Relaxed structures: Pm-3m BaZrO3(110) on P3m1 CuScS2(11-20)

3 cells of BaZrO3(110) on 2 of CuScS2(11-20), with [1-10] along [0001]; the film is strained by +2.5% and +0.9% in the plane and −0.9% along its normal. The learned potential PET-MAD placed the film on the substrate, for up to three pairs of terminations. DFT then relaxed up to 6 Å on each side of the interface, with the rest of the substrate held and the rest of the film rigid, and the same atoms of each slab alone.

The interface (21 Ba, 24 Cu, 63 O, 48 S, 24 Sc and 21 Zr atoms), relaxed in r2SCAN+rVV10:
201
Lattice="5.9824 0 0 0 12.9028 0 0 0 56" pbc="T T F"
S 2.244 3.056 7.036
S 2.244 9.508 7.036
S 4.952 5.465 7.11
S 4.952 11.917 7.11
Sc 3.538 1.044 7.484
Sc 3.538 7.496 7.484
Cu 0.232 3.691 7.696
Cu 0.232 10.143 7.696
Sc 3.498 4.257 8.864
Sc 3.498 10.708 8.864
S 5.122 2.169 9.032
Cu 5.872 6.39 8.982
S 5.122 8.62 9.032
Cu 5.872 12.841 8.982
S 2.14 6.4 9.121
S 2.14 12.852 9.121
S 2.211 3.226 10.888
Cu 5.947 3.249 10.921
S 5.053 5.377 10.912
S 2.211 9.678 10.888
Cu 5.947 9.701 10.921
S 5.053 11.828 10.912
Sc 3.535 1.073 10.964
Sc 3.535 7.525 10.964
S 2.18 0 12.762
Cu 5.912 0 12.762
S 5.083 2.151 12.762
Sc 3.53 4.301 12.762
S 2.18 6.451 12.762
Cu 5.912 6.451 12.762
S 5.083 8.602 12.762
Sc 3.53 10.752 12.762
Sc 3.53 1.075 14.624
S 2.18 3.226 14.624
Cu 5.912 3.226 14.624
S 5.083 5.376 14.624
Sc 3.53 7.527 14.624
S 2.18 9.677 14.624
Cu 5.912 9.677 14.624
S 5.083 11.828 14.624
S 2.18 0 16.486
Cu 5.912 0 16.486
S 5.083 2.151 16.486
Sc 3.53 4.301 16.486
S 2.18 6.451 16.486
Cu 5.912 6.451 16.486
S 5.083 8.602 16.486
Sc 3.53 10.752 16.486
Sc 3.53 1.075 18.349
S 2.18 3.226 18.349
Cu 5.912 3.226 18.349
S 5.083 5.376 18.349
Sc 3.53 7.527 18.349
S 2.18 9.677 18.349
Cu 5.912 9.677 18.349
S 5.083 11.828 18.349
S 2.18 0 20.211
Cu 5.912 0 20.211
S 5.083 2.151 20.211
Sc 3.53 4.301 20.211
S 2.18 6.451 20.211
Cu 5.912 6.451 20.211
S 5.083 8.602 20.211
Sc 3.53 10.752 20.211
Sc 3.53 1.075 22.073
S 2.18 3.226 22.073
Cu 5.912 3.226 22.073
S 5.083 5.376 22.073
Sc 3.53 7.527 22.073
S 2.18 9.677 22.073
Cu 5.912 9.677 22.073
S 5.083 11.828 22.073
Cu 0.038 0.12 23.78
Sc 3.51 4.3 23.939
Cu 5.91 6.443 23.94
S 5.078 8.585 23.908
Sc 3.55 10.742 23.888
S 2.259 0.023 23.999
S 5.064 2.176 23.987
S 2.175 6.455 23.953
Cu 0.057 9.719 25.677
S 5.237 11.915 25.664
S 2.191 3.206 25.808
S 5.045 5.318 25.751
Sc 3.534 7.518 25.837
S 2.28 9.684 25.807
Cu 5.924 3.133 25.947
Sc 3.544 1.1 25.965
Cu 0.374 0.504 26.969
Sc 3.986 10.764 27.401
Cu 5.902 6.492 27.482
S 5.13 8.592 27.458
Sc 3.487 4.385 27.743
S 2.268 12.583 27.842
S 5.097 2.185 27.895
S 2.074 6.554 27.985
O 2.392 3.223 28.948
O 4.688 5.636 28.914
O 4.919 11.226 29.111
Ba 0.537 9.036 30.17
Ba 0.369 0.371 30.282
Ba 0.586 4.6 30.294
Zr 3.537 6.662 30.294
O 3.248 9.118 30.347
Zr 3.415 2.495 30.463
Zr 3.479 11.181 30.498
O 3.516 0.443 30.671
O 3.343 4.738 30.885
O 1.619 11.222 31.535
O 5.146 2.608 31.612
O 1.899 6.895 31.669
O 4.996 7.037 31.66
O 1.997 2.464 31.858
O 4.715 11.088 32.014
Zr 0.443 2.543 33.249
Zr 0.486 6.86 33.191
Ba 3.461 8.916 33.222
O 0.401 0.406 33.291
Ba 3.428 0.4 33.341
O 0.45 4.724 33.253
O 0.495 9.018 33.289
Zr 0.441 11.135 33.265
Ba 3.443 4.711 33.359
O 1.944 2.559 34.712
O 4.935 2.559 34.712
O 1.944 6.86 34.712
O 4.935 6.86 34.712
O 1.944 11.161 34.712
O 4.935 11.161 34.712
Ba 0.448 0.408 36.182
O 3.439 0.408 36.182
Zr 3.439 2.559 36.182
Ba 0.448 4.709 36.182
O 3.439 4.709 36.182
Zr 3.439 6.86 36.182
Ba 0.448 9.01 36.182
O 3.439 9.01 36.182
Zr 3.439 11.161 36.182
O 1.944 2.559 37.652
O 4.935 2.559 37.652
O 1.944 6.86 37.652
O 4.935 6.86 37.652
O 1.944 11.161 37.652
O 4.935 11.161 37.652
O 0.448 0.408 39.122
Ba 3.439 0.408 39.122
Zr 0.448 2.559 39.122
O 0.448 4.709 39.122
Ba 3.439 4.709 39.122
Zr 0.448 6.86 39.122
O 0.448 9.01 39.122
Ba 3.439 9.01 39.122
Zr 0.448 11.161 39.122
O 1.944 2.559 40.592
O 4.935 2.559 40.592
O 1.944 6.86 40.592
O 4.935 6.86 40.592
O 1.944 11.161 40.592
O 4.935 11.161 40.592
Ba 0.448 0.408 42.062
O 3.439 0.408 42.062
Zr 3.439 2.559 42.062
Ba 0.448 4.709 42.062
O 3.439 4.709 42.062
Zr 3.439 6.86 42.062
Ba 0.448 9.01 42.062
O 3.439 9.01 42.062
Zr 3.439 11.161 42.062
O 1.944 2.559 43.532
O 4.935 2.559 43.532
O 1.944 6.86 43.532
O 4.935 6.86 43.532
O 1.944 11.161 43.532
O 4.935 11.161 43.532
O 0.44 0.409 45.014
Ba 3.446 0.41 44.964
Zr 0.478 2.562 45.019
O 0.44 4.71 45.014
Ba 3.446 4.711 44.964
Zr 0.478 6.863 45.019
O 0.44 9.011 45.014
Ba 3.446 9.012 44.964
Zr 0.478 11.164 45.019
O 4.702 2.558 46.239
O 4.702 6.859 46.239
O 4.702 11.159 46.239
O 1.722 2.559 46.662
O 1.722 6.86 46.662
O 1.722 11.161 46.662
Zr 3.645 2.562 47.884
Zr 3.645 6.863 47.884
Zr 3.645 11.164 47.884
Ba 0.462 0.412 48.002
O 3.305 0.409 47.952
Ba 0.462 4.713 48.002
O 3.305 4.71 47.952
Ba 0.462 9.014 48.002
O 3.305 9.011 47.952
O 5.227 2.559 48.967
O 5.227 6.86 48.967
O 5.227 11.161 48.967

The strained slab of Pm-3m BaZrO3(110) alone (21 Ba, 63 O and 21 Zr atoms), relaxed in r2SCAN+rVV10:
105
Lattice="5.9824 0 0 0 12.9028 0 0 0 33.6" pbc="T T F"
O 1.66 2.541 6.948
O 5.211 6.847 6.961
O 5.211 11.137 6.96
Ba 0.434 0.397 7.934
Ba 0.436 4.688 7.934
Ba 0.464 8.994 7.931
O 3.266 8.993 7.991
O 3.453 0.388 8.056
Zr 3.211 2.541 8.071
O 3.448 4.696 8.057
Zr 3.646 6.85 8.06
Zr 3.646 11.135 8.06
O 5.165 2.542 9.232
O 1.709 6.782 9.255
O 1.71 11.205 9.255
O 2.161 2.538 9.716
O 4.703 6.915 9.703
O 4.705 11.068 9.702
O 0.411 0.391 10.924
Zr 0.412 2.542 10.915
O 0.414 4.691 10.923
Zr 0.468 6.843 10.912
O 0.489 8.992 10.919
Zr 0.468 11.144 10.912
Ba 3.429 0.38 10.966
Ba 3.427 4.702 10.966
Ba 3.44 8.993 10.987
O 1.935 2.541 12.398
O 4.926 2.541 12.398
O 1.935 6.842 12.398
O 4.926 6.842 12.398
O 1.935 11.143 12.398
O 4.926 11.143 12.398
Ba 0.44 0.39 13.868
O 3.431 0.39 13.868
Zr 3.431 2.541 13.868
Ba 0.44 4.691 13.868
O 3.431 4.691 13.868
Zr 3.431 6.842 13.868
Ba 0.44 8.992 13.868
O 3.431 8.992 13.868
Zr 3.431 11.143 13.868
O 1.935 2.541 15.338
O 4.926 2.541 15.338
O 1.935 6.842 15.338
O 4.926 6.842 15.338
O 1.935 11.143 15.338
O 4.926 11.143 15.338
O 0.44 0.39 16.808
Ba 3.431 0.39 16.808
Zr 0.44 2.541 16.808
O 0.44 4.691 16.808
Ba 3.431 4.691 16.808
Zr 0.44 6.842 16.808
O 0.44 8.992 16.808
Ba 3.431 8.992 16.808
Zr 0.44 11.143 16.808
O 1.935 2.541 18.278
O 4.926 2.541 18.278
O 1.935 6.842 18.278
O 4.926 6.842 18.278
O 1.935 11.143 18.278
O 4.926 11.143 18.278
Ba 0.44 0.39 19.748
O 3.431 0.39 19.748
Zr 3.431 2.541 19.748
Ba 0.44 4.691 19.748
O 3.431 4.691 19.748
Zr 3.431 6.842 19.748
Ba 0.44 8.992 19.748
O 3.431 8.992 19.748
Zr 3.431 11.143 19.748
O 1.935 2.541 21.219
O 4.926 2.541 21.219
O 1.935 6.842 21.219
O 4.926 6.842 21.219
O 1.935 11.143 21.219
O 4.926 11.143 21.219
Ba 3.437 0.392 22.65
Ba 3.437 4.693 22.65
Ba 3.437 8.994 22.65
O 0.432 0.391 22.7
Zr 0.47 2.544 22.705
O 0.432 4.692 22.7
Zr 0.47 6.845 22.705
O 0.432 8.993 22.7
Zr 0.47 11.146 22.705
O 4.694 2.54 23.925
O 4.694 6.841 23.925
O 4.694 11.142 23.925
O 1.714 2.541 24.348
O 1.714 6.842 24.348
O 1.714 11.143 24.348
O 3.296 0.391 25.638
Zr 3.636 2.544 25.57
O 3.296 4.692 25.638
Zr 3.636 6.845 25.57
O 3.296 8.993 25.638
Zr 3.636 11.146 25.57
Ba 0.454 0.394 25.688
Ba 0.454 4.695 25.688
Ba 0.454 8.996 25.688
O 5.219 2.541 26.653
O 5.219 6.842 26.653
O 5.219 11.143 26.653
